Relaxed structures from a DFT study of the etch step (*N)3Si(NH2) + H2O(g) → (*N)3Si(OH) + NH3(g) (H2O replacing NH2) on β-Si3N4(10-10) with 4.5 NH2 and 4.5 NH per nm²

They can include metastable forms, forms that only their symmetry keeps from distorting, and reference structures, such as a clean host or a free molecule. Many lattices were held, and may come from another functional. Learned potentials proposed many of the starting structures, and made any amorphous part.

A slab (32 H, 54 N, 1 O and 36 Si atoms), relaxed in r2SCAN+rVV10 with the first 48 atoms held:
123
Lattice="11.5584 0 0 -1.5723 11.451 0 0 0 25" pbc="T T F"
H 10.957 0.417 6
H 8.768 2.325 6
H 6.58 4.234 6
H 4.391 6.142 6
H 2.203 8.051 6
H 0.014 9.96 6
H 4.838 0.961 7.159
H 2.649 2.869 7.159
H 0.461 4.778 7.159
H 9.831 6.686 7.159
H 7.642 8.595 7.159
H 5.454 10.504 7.159
Si 10.872 0.317 7.477
Si 8.683 2.225 7.477
Si 6.495 4.134 7.477
Si 4.306 6.042 7.477
Si 2.118 7.951 7.477
Si -0.071 9.859 7.477
N 5.232 0.477 7.955
N 9.247 0.663 7.975
N 3.044 2.386 7.955
N 7.058 2.571 7.975
N 0.855 4.294 7.955
N 4.87 4.48 7.975
N 10.225 6.203 7.955
N 2.681 6.388 7.975
N 8.037 8.111 7.955
N 0.493 8.297 7.975
N 5.848 10.02 7.955
N 9.863 10.205 7.975
N 0.355 1.511 8.179
N 9.725 3.42 8.179
N 7.536 5.328 8.179
N 5.348 7.237 8.179
N 3.159 9.145 8.179
N 0.971 11.054 8.179
Si 1.998 1.187 8.629
Si -0.191 3.095 8.629
Si 9.18 5.003 8.629
Si 6.991 6.912 8.629
Si 4.803 8.82 8.629
Si 2.614 10.729 8.629
Si 6.138 1.516 8.997
Si 3.95 3.425 8.997
Si 1.761 5.333 8.997
Si -0.427 7.242 8.997
Si 8.943 9.15 8.997
Si 6.754 11.059 8.997
N 7.251 0.594 9.949
N 5.06 2.5 9.945
N 2.874 4.417 9.944
N 0.692 6.33 9.95
N 10.059 8.236 9.948
N 7.867 10.141 9.945
N 2.718 10.805 10.35
N 2.117 1.274 10.354
N -0.069 3.186 10.358
N 9.302 5.092 10.359
N 7.118 7.002 10.356
N 4.928 8.915 10.356
Si 3.233 0.35 11.302
Si 1.047 2.261 11.303
Si 10.421 4.176 11.31
Si 8.234 6.086 11.311
Si 6.049 7.994 11.308
Si 3.854 9.901 11.303
Si 7.369 0.716 11.679
Si 5.176 2.611 11.669
Si 2.992 4.539 11.668
Si 0.817 6.457 11.68
Si 10.182 8.363 11.678
Si 7.993 10.275 11.672
N 9.013 0.404 12.142
N 4.626 4.19 12.136
N 9.626 9.941 12.148
N 6.81 2.294 12.162
N 2.457 6.113 12.164
N 0.262 8.03 12.16
N 4.123 1.422 12.303
N 1.944 3.335 12.309
N -0.224 5.24 12.31
N 9.153 7.14 12.306
N 6.965 9.055 12.28
N 4.748 10.971 12.285
N 0.15 1.226 12.36
N 9.518 3.142 12.374
N 7.329 5.045 12.375
N 5.15 6.946 12.364
N 2.949 8.862 12.355
N 0.758 10.771 12.361
Si 10.084 1.563 12.844
Si 7.884 3.466 12.831
Si 5.684 5.369 12.813
Si 3.514 7.309 12.842
Si 1.329 9.217 12.846
Si -0.864 11.106 12.841
H 2.341 2.855 13.109
H 0.172 4.763 13.113
H 9.525 6.687 13.131
H 4.333 1.063 13.232
H 7.11 8.779 13.241
H 4.516 10.976 13.273
N 7.816 3.192 14.545
N 5.429 5.162 14.518
N 10.048 1.326 14.559
N 3.365 7.259 14.569
N 1.344 9.206 14.583
N -0.909 10.886 14.557
H 5.077 4.265 14.818
H 9.155 1.63 14.941
H 6.891 3.085 14.934
H 3.829 6.431 14.938
H 2.452 10.542 14.901
H 9.734 11.12 14.936
O 3.083 11.324 14.945
H 10.781 1.835 15.044
H 3.81 8.065 15.001
H 1.715 8.333 14.954
H 0.423 9.419 14.963
H -0.216 11.443 15.049
H 8.346 3.832 15.125
H 6.113 5.512 15.174
H 3.462 11.303 15.827

A slab (32 H, 54 N, 1 O and 36 Si atoms), relaxed in r2SCAN+rVV10 with the first 48 atoms held:
123
Lattice="11.5584 0 0 -1.5723 11.451 0 0 0 25" pbc="T T F"
H 10.957 0.417 6
H 8.768 2.325 6
H 6.58 4.234 6
H 4.391 6.142 6
H 2.203 8.051 6
H 0.014 9.96 6
H 4.838 0.961 7.159
H 2.649 2.869 7.159
H 0.461 4.778 7.159
H 9.831 6.686 7.159
H 7.642 8.595 7.159
H 5.454 10.504 7.159
Si 10.872 0.317 7.477
Si 8.683 2.225 7.477
Si 6.495 4.134 7.477
Si 4.306 6.042 7.477
Si 2.118 7.951 7.477
Si -0.071 9.859 7.477
N 5.232 0.477 7.955
N 9.247 0.663 7.975
N 3.044 2.386 7.955
N 7.058 2.571 7.975
N 0.855 4.294 7.955
N 4.87 4.48 7.975
N 10.225 6.203 7.955
N 2.681 6.388 7.975
N 8.037 8.111 7.955
N 0.493 8.297 7.975
N 5.848 10.02 7.955
N 9.863 10.205 7.975
N 0.355 1.511 8.179
N 9.725 3.42 8.179
N 7.536 5.328 8.179
N 5.348 7.237 8.179
N 3.159 9.145 8.179
N 0.971 11.054 8.179
Si 1.998 1.187 8.629
Si -0.191 3.095 8.629
Si 9.18 5.003 8.629
Si 6.991 6.912 8.629
Si 4.803 8.82 8.629
Si 2.614 10.729 8.629
Si 6.138 1.516 8.997
Si 3.95 3.425 8.997
Si 1.761 5.333 8.997
Si -0.427 7.242 8.997
Si 8.943 9.15 8.997
Si 6.754 11.059 8.997
N 7.249 0.599 9.947
N 5.057 2.5 9.944
N 2.872 4.411 9.948
N 0.691 6.329 9.949
N 10.059 8.238 9.948
N 7.863 10.14 9.948
N 2.112 1.272 10.347
N -0.073 3.182 10.358
N 9.299 5.085 10.361
N 7.117 6.991 10.359
N 4.933 8.9 10.355
N 2.747 10.823 10.35
Si 3.201 0.315 11.29
Si 1.025 2.233 11.297
Si 10.415 4.165 11.312
Si 8.229 6.072 11.311
Si 6.03 7.962 11.302
Si 3.828 9.861 11.294
Si 7.337 0.689 11.678
Si 5.154 2.59 11.666
Si 2.965 4.504 11.676
Si 0.803 6.484 11.684
Si 10.212 8.354 11.684
Si 7.966 10.244 11.678
N 8.966 0.363 12.166
N 6.782 2.262 12.156
N 4.599 4.152 12.162
N 2.427 6.063 12.18
N 0.281 8.051 12.181
N 9.578 9.902 12.177
N 0.111 1.186 12.323
N 4.11 1.384 12.29
N 1.917 3.297 12.32
N -0.238 5.237 12.32
N 5.125 6.903 12.336
N 9.148 7.127 12.32
N 2.916 8.782 12.273
N 6.923 9.025 12.323
N 0.695 10.721 12.273
N 4.741 10.909 12.338
N 9.498 3.112 12.356
N 7.311 5.016 12.361
Si 10.059 1.53 12.832
Si 7.864 3.434 12.814
Si 5.665 5.341 12.81
Si 3.488 7.272 12.799
Si -0.883 11.073 12.807
H 0.241 4.711 13.046
H 9.626 6.578 13.029
H 5.309 10.33 12.959
H 2.337 2.799 13.096
H 7.38 8.523 13.078
Si 1.42 9.324 13.056
H 4.328 1.011 13.206
H 3.125 10.566 13.94
O 2.285 10.248 14.295
N 10.077 1.291 14.547
N 7.78 3.147 14.523
N 5.415 5.206 14.526
N 3.311 7.287 14.539
H -0.105 7.977 14.512
N -0.789 10.851 14.521
N 0.783 8.442 14.651
H 1.554 7.761 14.848
H 6.875 2.908 14.898
H 5.167 4.288 14.865
H 3.676 8.146 14.945
H 0.002 11.328 14.943
H 9.197 1.578 14.967
H 10.825 1.799 15.008
H 3.802 6.498 14.956
H 9.914 11.091 15.012
H 8.241 3.805 15.14
H 6.108 5.616 15.14
H 0.719 9.12 15.403

A slab (32 H, 54 N, 1 O and 36 Si atoms), relaxed in r2SCAN+rVV10 with the first 48 atoms held:
123
Lattice="11.5584 0 0 -1.5723 11.451 0 0 0 25" pbc="T T F"
H 10.957 0.417 6
H 8.768 2.325 6
H 6.58 4.234 6
H 4.391 6.142 6
H 2.203 8.051 6
H 0.014 9.96 6
H 4.838 0.961 7.159
H 2.649 2.869 7.159
H 0.461 4.778 7.159
H 9.831 6.686 7.159
H 7.642 8.595 7.159
H 5.454 10.504 7.159
Si 10.872 0.317 7.477
Si 8.683 2.225 7.477
Si 6.495 4.134 7.477
Si 4.306 6.042 7.477
Si 2.118 7.951 7.477
Si -0.071 9.859 7.477
N 5.232 0.477 7.955
N 9.247 0.663 7.975
N 3.044 2.386 7.955
N 7.058 2.571 7.975
N 0.855 4.294 7.955
N 4.87 4.48 7.975
N 10.225 6.203 7.955
N 2.681 6.388 7.975
N 8.037 8.111 7.955
N 0.493 8.297 7.975
N 5.848 10.02 7.955
N 9.863 10.205 7.975
N 0.355 1.511 8.179
N 9.725 3.42 8.179
N 7.536 5.328 8.179
N 5.348 7.237 8.179
N 3.159 9.145 8.179
N 0.971 11.054 8.179
Si 1.998 1.187 8.629
Si -0.191 3.095 8.629
Si 9.18 5.003 8.629
Si 6.991 6.912 8.629
Si 4.803 8.82 8.629
Si 2.614 10.729 8.629
Si 6.138 1.516 8.997
Si 3.95 3.425 8.997
Si 1.761 5.333 8.997
Si -0.427 7.242 8.997
Si 8.943 9.15 8.997
Si 6.754 11.059 8.997
N 7.248 0.601 9.949
N 5.058 2.499 9.945
N 2.87 4.408 9.942
N 0.691 6.328 9.948
N 10.061 8.239 9.949
N 7.865 10.14 9.949
N 2.107 1.263 10.353
N -0.071 3.185 10.357
N 9.298 5.088 10.361
N 7.115 6.995 10.358
N 4.937 8.906 10.352
N 2.74 10.823 10.352
Si 3.201 0.313 11.301
Si 1.023 2.236 11.296
Si 10.413 4.168 11.311
Si 8.225 6.073 11.31
Si 6.025 7.961 11.303
Si 3.83 9.865 11.29
Si 7.335 0.698 11.682
Si 5.162 2.593 11.669
Si 2.964 4.501 11.667
Si 0.802 6.478 11.683
Si 10.219 8.351 11.685
Si 7.964 10.238 11.678
N 8.964 0.356 12.163
N 6.79 2.276 12.165
N 4.593 4.154 12.151
N 2.424 6.054 12.171
N 0.288 8.047 12.181
N 9.583 9.901 12.181
N 0.105 1.194 12.327
N 4.114 1.387 12.294
N 9.498 3.108 12.342
N 1.921 3.293 12.324
N -0.235 5.231 12.324
N 5.114 6.904 12.335
N 9.149 7.129 12.313
N 2.919 8.78 12.257
N 6.921 9.023 12.325
N 0.7 10.726 12.311
N 4.738 10.914 12.335
N 7.299 5.025 12.353
Si 10.046 1.532 12.82
Si 7.874 3.452 12.834
Si 5.658 5.34 12.804
Si 3.474 7.268 12.794
Si -0.89 11.085 12.802
H 0.268 4.687 13.022
H 5.299 10.34 12.965
H 2.389 2.762 13.051
H 9.586 6.605 13.064
H 7.377 8.517 13.079
Si 1.438 9.309 13.068
H 4.35 1.017 13.207
H 3.14 10.56 13.948
O 2.316 10.207 14.31
N 10.017 1.299 14.54
N 5.494 5.085 14.512
N 3.217 7.319 14.508
H 0.219 7.682 14.506
N -0.873 10.917 14.544
N 7.855 3.254 14.556
N 0.584 8.615 14.653
H 4.654 4.63 14.837
H -0.186 9.314 14.83
H 9.093 1.49 14.922
H 9.803 11.228 14.949
H 10.674 1.897 15.032
H 6.987 3.606 14.952
H 8.621 3.737 15.013
H 3.559 8.159 14.963
H -0.112 11.443 14.968
H 3.458 6.503 15.051
H 5.807 5.787 15.168
H 1.25 8.632 15.417

A slab (32 H, 54 N, 1 O and 36 Si atoms), relaxed in r2SCAN+rVV10 with the first 48 atoms held:
123
Lattice="11.5584 0 0 -1.5723 11.451 0 0 0 25" pbc="T T F"
H 10.957 0.417 6
H 8.768 2.325 6
H 6.58 4.234 6
H 4.391 6.142 6
H 2.203 8.051 6
H 0.014 9.96 6
H 4.838 0.961 7.159
H 2.649 2.869 7.159
H 0.461 4.778 7.159
H 9.831 6.686 7.159
H 7.642 8.595 7.159
H 5.454 10.504 7.159
Si 10.872 0.317 7.477
Si 8.683 2.225 7.477
Si 6.495 4.134 7.477
Si 4.306 6.042 7.477
Si 2.118 7.951 7.477
Si -0.071 9.859 7.477
N 5.232 0.477 7.955
N 9.247 0.663 7.975
N 3.044 2.386 7.955
N 7.058 2.571 7.975
N 0.855 4.294 7.955
N 4.87 4.48 7.975
N 10.225 6.203 7.955
N 2.681 6.388 7.975
N 8.037 8.111 7.955
N 0.493 8.297 7.975
N 5.848 10.02 7.955
N 9.863 10.205 7.975
N 0.355 1.511 8.179
N 9.725 3.42 8.179
N 7.536 5.328 8.179
N 5.348 7.237 8.179
N 3.159 9.145 8.179
N 0.971 11.054 8.179
Si 1.998 1.187 8.629
Si -0.191 3.095 8.629
Si 9.18 5.003 8.629
Si 6.991 6.912 8.629
Si 4.803 8.82 8.629
Si 2.614 10.729 8.629
Si 6.138 1.516 8.997
Si 3.95 3.425 8.997
Si 1.761 5.333 8.997
Si -0.427 7.242 8.997
Si 8.943 9.15 8.997
Si 6.754 11.059 8.997
N 7.248 0.599 9.945
N 5.062 2.508 9.946
N 2.872 4.413 9.943
N 0.688 6.329 9.942
N 10.056 8.234 9.949
N 7.868 10.141 9.947
N 2.125 1.27 10.354
N -0.067 3.176 10.359
N 9.299 5.083 10.362
N 7.109 6.986 10.362
N 4.939 8.903 10.354
N 2.745 10.818 10.351
Si 3.236 0.342 11.303
Si 1.039 2.236 11.305
Si 10.411 4.154 11.311
Si 8.226 6.066 11.314
Si 6.045 7.98 11.313
Si 3.86 9.889 11.294
Si 7.366 0.72 11.673
Si 5.178 2.621 11.673
Si 2.985 4.523 11.666
Si 0.794 6.44 11.669
Si 10.175 8.362 11.679
Si 7.991 10.265 11.677
N 8.995 0.386 12.143
N 4.616 4.197 12.146
N 2.428 6.093 12.146
N 6.809 2.297 12.156
N 0.249 8.01 12.16
N 9.622 9.932 12.166
N 0.142 1.197 12.349
N 4.128 1.418 12.303
N 1.937 3.317 12.311
N -0.221 5.206 12.327
N 9.147 7.13 12.302
N 2.952 8.824 12.305
N 6.951 9.046 12.308
N 0.761 10.741 12.335
N 4.751 10.958 12.299
N 9.515 3.108 12.359
N 7.326 5.032 12.383
N 5.141 6.941 12.384
Si 10.082 1.535 12.845
Si 5.691 5.356 12.837
Si 3.498 7.269 12.816
Si 1.338 9.196 12.808
Si 7.895 3.45 12.854
H 0.351 4.611 12.928
Si -0.848 11.101 12.88
H 2.32 2.845 13.123
H 7.319 8.603 13.141
H 4.441 0.998 13.17
H 9.488 6.699 13.153
H 5.08 10.534 13.158
N 10.071 1.257 14.54
N 5.596 5.07 14.543
N 3.284 7.177 14.537
O 1.341 9.104 14.453
N 7.879 3.206 14.564
H -0.111 5.84 14.572
N -0.757 11.02 14.583
H 2.096 8.527 14.734
H 4.66 5.009 14.921
H 2.598 6.526 14.918
H 9.199 1.499 14.997
H 6.993 3.48 14.979
H -0.045 10.415 14.974
H 10.862 1.623 15.055
H 8.63 3.68 15.055
H 6.157 5.666 15.14
H 9.935 10.998 15.1
H 4.073 7.306 15.152
H 0.289 7.254 15.27
N 0.401 6.244 15.353
H -0.071 5.954 16.202

A slab (32 H, 54 N, 1 O and 36 Si atoms), relaxed in r2SCAN+rVV10 with the first 48 atoms held:
123
Lattice="11.5584 0 0 -1.5723 11.451 0 0 0 25" pbc="T T F"
H 10.957 0.417 6
H 8.768 2.325 6
H 6.58 4.234 6
H 4.391 6.142 6
H 2.203 8.051 6
H 0.014 9.96 6
H 4.838 0.961 7.159
H 2.649 2.869 7.159
H 0.461 4.778 7.159
H 9.831 6.686 7.159
H 7.642 8.595 7.159
H 5.454 10.504 7.159
Si 10.872 0.317 7.477
Si 8.683 2.225 7.477
Si 6.495 4.134 7.477
Si 4.306 6.042 7.477
Si 2.118 7.951 7.477
Si -0.071 9.859 7.477
N 5.232 0.477 7.955
N 9.247 0.663 7.975
N 3.044 2.386 7.955
N 7.058 2.571 7.975
N 0.855 4.294 7.955
N 4.87 4.48 7.975
N 10.225 6.203 7.955
N 2.681 6.388 7.975
N 8.037 8.111 7.955
N 0.493 8.297 7.975
N 5.848 10.02 7.955
N 9.863 10.205 7.975
N 0.355 1.511 8.179
N 9.725 3.42 8.179
N 7.536 5.328 8.179
N 5.348 7.237 8.179
N 3.159 9.145 8.179
N 0.971 11.054 8.179
Si 1.998 1.187 8.629
Si -0.191 3.095 8.629
Si 9.18 5.003 8.629
Si 6.991 6.912 8.629
Si 4.803 8.82 8.629
Si 2.614 10.729 8.629
Si 6.138 1.516 8.997
Si 3.95 3.425 8.997
Si 1.761 5.333 8.997
Si -0.427 7.242 8.997
Si 8.943 9.15 8.997
Si 6.754 11.059 8.997
N 7.25 0.6 9.946
N 5.062 2.508 9.946
N 2.874 4.415 9.942
N 0.689 6.328 9.936
N 10.052 8.23 9.943
N 7.866 10.14 9.948
N 2.127 1.266 10.359
N -0.059 3.183 10.36
N 9.311 5.096 10.36
N 7.106 6.986 10.355
N 4.922 8.897 10.359
N 2.739 10.805 10.36
Si 3.24 0.34 11.312
Si 1.051 2.249 11.304
Si 10.418 4.167 11.31
Si 8.229 6.072 11.312
Si 6.04 7.973 11.309
Si 3.854 9.883 11.313
Si 7.37 0.725 11.674
Si 5.184 2.633 11.673
Si 3.001 4.542 11.665
Si 0.807 6.452 11.657
Si 10.171 8.355 11.668
Si 7.985 10.263 11.676
N 9.002 0.388 12.15
N 4.627 4.208 12.146
N 2.439 6.114 12.132
N 0.252 8.024 12.122
N 6.814 2.299 12.153
N 9.619 9.929 12.158
N 4.137 1.421 12.308
N 1.954 3.328 12.31
N -0.19 5.205 12.331
N 9.144 7.139 12.284
N 6.938 9.054 12.302
N 4.752 10.964 12.307
N 0.156 1.21 12.36
N 9.522 3.117 12.353
N 7.336 5.03 12.367
N 5.148 6.938 12.379
N 2.962 8.843 12.382
N 0.773 10.75 12.373
Si 10.085 1.548 12.844
Si 7.9 3.458 12.85
Si 3.517 7.263 12.845
Si 1.328 9.171 12.846
Si -0.857 11.09 12.845
H 0.418 4.59 12.878
Si 5.711 5.362 12.854
H 4.521 0.963 13.127
H 2.367 2.85 13.104
H 5.123 10.515 13.136
H 7.247 8.647 13.177
H 9.273 6.907 13.266
H -0.73 5.934 14.015
N 3.439 6.977 14.547
N 10.044 1.298 14.552
N 7.87 3.21 14.557
N 5.668 5.101 14.56
N 1.212 8.895 14.556
N -0.896 10.856 14.561
H 9.137 1.558 14.937
O 10.585 6.383 14.852
H -0.318 7.093 14.92
H 2.509 7.096 14.935
H 0.349 9.317 14.912
H 9.742 11.063 14.942
H 6.958 3.425 14.952
H 4.766 5.347 14.958
H 10.752 1.821 15.058
H 8.565 3.757 15.058
H 6.395 5.584 15.077
H 4.095 7.508 15.11
H 1.987 9.267 15.094
H -0.224 11.43 15.061

A slab (32 H, 54 N, 1 O and 36 Si atoms), relaxed in r2SCAN+rVV10 with the first 48 atoms held:
123
Lattice="11.5584 0 0 -1.5723 11.451 0 0 0 25" pbc="T T F"
H 10.957 0.417 6
H 8.768 2.325 6
H 6.58 4.234 6
H 4.391 6.142 6
H 2.203 8.051 6
H 0.014 9.96 6
H 4.838 0.961 7.159
H 2.649 2.869 7.159
H 0.461 4.778 7.159
H 9.831 6.686 7.159
H 7.642 8.595 7.159
H 5.454 10.504 7.159
Si 10.872 0.317 7.477
Si 8.683 2.225 7.477
Si 6.495 4.134 7.477
Si 4.306 6.042 7.477
Si 2.118 7.951 7.477
Si -0.071 9.859 7.477
N 5.232 0.477 7.955
N 9.247 0.663 7.975
N 3.044 2.386 7.955
N 7.058 2.571 7.975
N 0.855 4.294 7.955
N 4.87 4.48 7.975
N 10.225 6.203 7.955
N 2.681 6.388 7.975
N 8.037 8.111 7.955
N 0.493 8.297 7.975
N 5.848 10.02 7.955
N 9.863 10.205 7.975
N 0.355 1.511 8.179
N 9.725 3.42 8.179
N 7.536 5.328 8.179
N 5.348 7.237 8.179
N 3.159 9.145 8.179
N 0.971 11.054 8.179
Si 1.998 1.187 8.629
Si -0.191 3.095 8.629
Si 9.18 5.003 8.629
Si 6.991 6.912 8.629
Si 4.803 8.82 8.629
Si 2.614 10.729 8.629
Si 6.138 1.516 8.997
Si 3.95 3.425 8.997
Si 1.761 5.333 8.997
Si -0.427 7.242 8.997
Si 8.943 9.15 8.997
Si 6.754 11.059 8.997
N 7.251 0.594 9.949
N 2.876 4.417 9.941
N 0.688 6.33 9.945
N 10.06 8.237 9.949
N 7.867 10.137 9.945
N 5.063 2.507 9.951
N 2.121 1.275 10.354
N -0.063 3.187 10.357
N 9.303 5.091 10.358
N 7.115 6.999 10.358
N 4.927 8.912 10.355
N 2.721 10.801 10.351
Si 3.24 0.352 11.302
Si 1.048 2.257 11.303
Si 10.419 4.169 11.307
Si 8.235 6.083 11.31
Si 6.048 7.994 11.308
Si 3.858 9.898 11.307
Si 7.367 0.721 11.68
Si 5.182 2.62 11.681
Si 2.99 4.531 11.663
Si 0.8 6.454 11.67
Si 10.182 8.364 11.679
Si 7.992 10.272 11.67
N 9.01 0.397 12.137
N 2.435 6.103 12.136
N 9.626 9.94 12.148
N 6.817 2.301 12.165
N 4.621 4.204 12.155
N 0.263 8.029 12.168
N 4.123 1.429 12.304
N 1.946 3.328 12.321
N -0.225 5.231 12.313
N 9.16 7.136 12.301
N 6.966 9.053 12.279
N 4.747 10.973 12.286
N 0.153 1.219 12.359
N 9.525 3.127 12.362
N 7.333 5.041 12.369
N 5.145 6.953 12.373
N 2.962 8.847 12.363
N 0.764 10.767 12.354
Si 10.084 1.551 12.835
Si 7.9 3.464 12.847
Si 5.702 5.371 12.827
Si 3.503 7.275 12.811
Si 1.338 9.216 12.848
Si -0.858 11.101 12.839
H 2.407 2.803 13.058
H 0.22 4.719 13.067
H 9.512 6.693 13.141
H 4.326 1.078 13.239
H 7.06 8.819 13.257
H 4.506 10.992 13.273
N 10.032 1.297 14.548
N 5.652 5.098 14.541
N 3.286 7.058 14.52
N 7.876 3.229 14.563
N 1.385 9.226 14.584
N -0.893 10.872 14.553
H 2.858 6.2 14.832
H 9.12 1.544 14.926
H 1.851 8.397 14.948
H 2.469 10.59 14.882
H 9.754 11.116 14.936
O 3.088 11.38 14.889
H 6.98 3.508 14.954
H 8.606 3.742 15.048
H 4.73 5.079 14.951
H 0.471 9.381 15
H -0.189 11.417 15.043
H 10.733 1.827 15.058
H 6.244 5.702 15.1
H 4.001 7.367 15.163
H 4.956 0.035 15.796

A slab (32 H, 54 N, 1 O and 36 Si atoms), relaxed in r2SCAN+rVV10 with the first 48 atoms held:
123
Lattice="11.5584 0 0 -1.5723 11.451 0 0 0 25" pbc="T T F"
H 10.957 0.417 6
H 8.768 2.325 6
H 6.58 4.234 6
H 4.391 6.142 6
H 2.203 8.051 6
H 0.014 9.96 6
H 4.838 0.961 7.159
H 2.649 2.869 7.159
H 0.461 4.778 7.159
H 9.831 6.686 7.159
H 7.642 8.595 7.159
H 5.454 10.504 7.159
Si 10.872 0.317 7.477
Si 8.683 2.225 7.477
Si 6.495 4.134 7.477
Si 4.306 6.042 7.477
Si 2.118 7.951 7.477
Si -0.071 9.859 7.477
N 5.232 0.477 7.955
N 9.247 0.663 7.975
N 3.044 2.386 7.955
N 7.058 2.571 7.975
N 0.855 4.294 7.955
N 4.87 4.48 7.975
N 10.225 6.203 7.955
N 2.681 6.388 7.975
N 8.037 8.111 7.955
N 0.493 8.297 7.975
N 5.848 10.02 7.955
N 9.863 10.205 7.975
N 0.355 1.511 8.179
N 9.725 3.42 8.179
N 7.536 5.328 8.179
N 5.348 7.237 8.179
N 3.159 9.145 8.179
N 0.971 11.054 8.179
Si 1.998 1.187 8.629
Si -0.191 3.095 8.629
Si 9.18 5.003 8.629
Si 6.991 6.912 8.629
Si 4.803 8.82 8.629
Si 2.614 10.729 8.629
Si 6.138 1.516 8.997
Si 3.95 3.425 8.997
Si 1.761 5.333 8.997
Si -0.427 7.242 8.997
Si 8.943 9.15 8.997
Si 6.754 11.059 8.997
N 7.251 0.6 9.945
N 5.062 2.508 9.944
N 2.875 4.419 9.944
N 0.688 6.324 9.945
N 10.054 8.232 9.946
N 7.868 10.143 9.945
N 2.125 1.268 10.358
N -0.062 3.18 10.357
N 9.296 5.075 10.354
N 7.118 6.992 10.357
N 4.93 8.902 10.359
N 2.742 10.812 10.359
Si 3.242 0.35 11.308
Si 1.054 2.26 11.31
Si 10.422 4.162 11.31
Si 8.234 6.065 11.307
Si 6.049 7.979 11.308
Si 3.86 9.892 11.308
Si 7.373 0.728 11.671
Si 5.182 2.633 11.67
Si 2.994 4.543 11.671
Si 0.804 6.445 11.671
Si 10.172 8.354 11.672
Si 7.986 10.269 11.672
N 9.006 0.394 12.146
N 6.815 2.301 12.146
N 4.628 4.208 12.142
N 0.249 8.023 12.146
N 2.445 6.123 12.152
N 9.62 9.931 12.151
N 4.15 1.414 12.311
N 1.97 3.322 12.3
N -0.24 5.242 12.277
N 9.123 7.15 12.307
N 6.944 9.056 12.31
N 4.763 10.962 12.31
N 0.159 1.214 12.366
N 9.528 3.123 12.372
N 7.341 5.029 12.373
N 5.156 6.934 12.366
N 2.96 8.849 12.367
N 0.775 10.756 12.368
Si 10.089 1.55 12.848
Si 7.9 3.453 12.849
Si 5.711 5.358 12.839
Si 3.53 7.279 12.839
Si 1.33 9.18 12.828
Si -0.857 11.092 12.84
H 4.565 0.933 13.101
H 2.333 2.874 13.133
H 7.345 8.585 13.113
H 5.167 10.488 13.111
H 9.457 6.726 13.164
H -0.159 5.072 13.274
N 5.652 5.09 14.547
N 10.04 1.285 14.556
N 7.854 3.194 14.557
N 3.52 7.074 14.564
N 1.241 8.917 14.552
N -0.899 10.842 14.555
H 9.124 1.515 14.936
H 6.947 3.432 14.949
H 4.738 5.275 14.947
H 1.477 5.655 14.942
H 0.337 9.265 14.887
H 9.739 11.063 14.93
H 0.686 6.949 14.955
H 4.35 7.437 15.017
H 2.703 7.467 15.018
H 10.731 1.821 15.071
H 8.568 3.699 15.073
H 6.345 5.599 15.084
O 0.584 5.988 15.099
H 1.955 9.426 15.067
H -0.225 11.413 15.058

A slab (32 H, 54 N, 1 O and 36 Si atoms), relaxed in r2SCAN+rVV10 with the first 48 atoms held:
123
Lattice="11.5584 0 0 -1.5723 11.451 0 0 0 25" pbc="T T F"
H 10.957 0.417 6
H 8.768 2.325 6
H 6.58 4.234 6
H 4.391 6.142 6
H 2.203 8.051 6
H 0.014 9.96 6
H 4.838 0.961 7.159
H 2.649 2.869 7.159
H 0.461 4.778 7.159
H 9.831 6.686 7.159
H 7.642 8.595 7.159
H 5.454 10.504 7.159
Si 10.872 0.317 7.477
Si 8.683 2.225 7.477
Si 6.495 4.134 7.477
Si 4.306 6.042 7.477
Si 2.118 7.951 7.477
Si -0.071 9.859 7.477
N 5.232 0.477 7.955
N 9.247 0.663 7.975
N 3.044 2.386 7.955
N 7.058 2.571 7.975
N 0.855 4.294 7.955
N 4.87 4.48 7.975
N 10.225 6.203 7.955
N 2.681 6.388 7.975
N 8.037 8.111 7.955
N 0.493 8.297 7.975
N 5.848 10.02 7.955
N 9.863 10.205 7.975
N 0.355 1.511 8.179
N 9.725 3.42 8.179
N 7.536 5.328 8.179
N 5.348 7.237 8.179
N 3.159 9.145 8.179
N 0.971 11.054 8.179
Si 1.998 1.187 8.629
Si -0.191 3.095 8.629
Si 9.18 5.003 8.629
Si 6.991 6.912 8.629
Si 4.803 8.82 8.629
Si 2.614 10.729 8.629
Si 6.138 1.516 8.997
Si 3.95 3.425 8.997
Si 1.761 5.333 8.997
Si -0.427 7.242 8.997
Si 8.943 9.15 8.997
Si 6.754 11.059 8.997
N 7.252 0.595 9.949
N 5.06 2.501 9.946
N 2.875 4.418 9.945
N 0.692 6.33 9.95
N 10.059 8.237 9.948
N 7.868 10.141 9.946
N 2.719 10.806 10.349
N 2.118 1.275 10.353
N -0.068 3.187 10.357
N 9.302 5.092 10.359
N 7.117 7.001 10.356
N 4.927 8.914 10.355
Si 3.233 0.35 11.302
Si 1.048 2.261 11.303
Si 10.421 4.176 11.309
Si 8.235 6.086 11.31
Si 6.048 7.993 11.306
Si 3.854 9.901 11.302
Si 7.37 0.715 11.679
Si 5.175 2.609 11.67
Si 2.992 4.538 11.669
Si 0.816 6.456 11.679
Si 10.181 8.363 11.678
Si 7.992 10.273 11.673
N 9.013 0.403 12.146
N 4.626 4.188 12.14
N 6.81 2.292 12.161
N 2.456 6.112 12.165
N 0.261 8.029 12.16
N 9.625 9.94 12.15
N 4.122 1.42 12.306
N 1.944 3.334 12.311
N -0.223 5.239 12.31
N 9.153 7.14 12.305
N 6.963 9.054 12.28
N 4.749 10.971 12.284
N 0.15 1.226 12.359
N 9.517 3.142 12.372
N 7.328 5.045 12.374
N 5.148 6.945 12.359
N 2.948 8.862 12.352
N 0.757 10.771 12.359
Si 10.084 1.564 12.843
Si 7.883 3.465 12.829
Si 5.683 5.37 12.813
Si 3.513 7.309 12.841
Si 1.328 9.216 12.843
Si -0.865 11.107 12.84
H 2.343 2.851 13.108
H 0.173 4.763 13.113
H 9.519 6.691 13.135
H 4.336 1.055 13.231
H 7.099 8.777 13.242
H 4.533 10.962 13.276
N 7.809 3.19 14.542
N 5.431 5.175 14.52
N 10.053 1.336 14.56
N 3.366 7.265 14.569
N 1.34 9.207 14.58
N -0.909 10.89 14.556
H 5.097 4.273 14.826
H 9.162 1.645 14.942
H 6.886 3.044 14.923
H 3.832 6.44 14.94
H 2.456 10.527 14.893
H 9.735 11.126 14.935
O 3.105 11.296 14.94
H 10.788 1.845 15.04
H 3.808 8.076 14.995
H 1.712 8.334 14.952
H 0.419 9.422 14.959
H -0.215 11.446 15.047
H 8.312 3.843 15.132
H 6.118 5.534 15.169
H 3.385 11.337 15.859
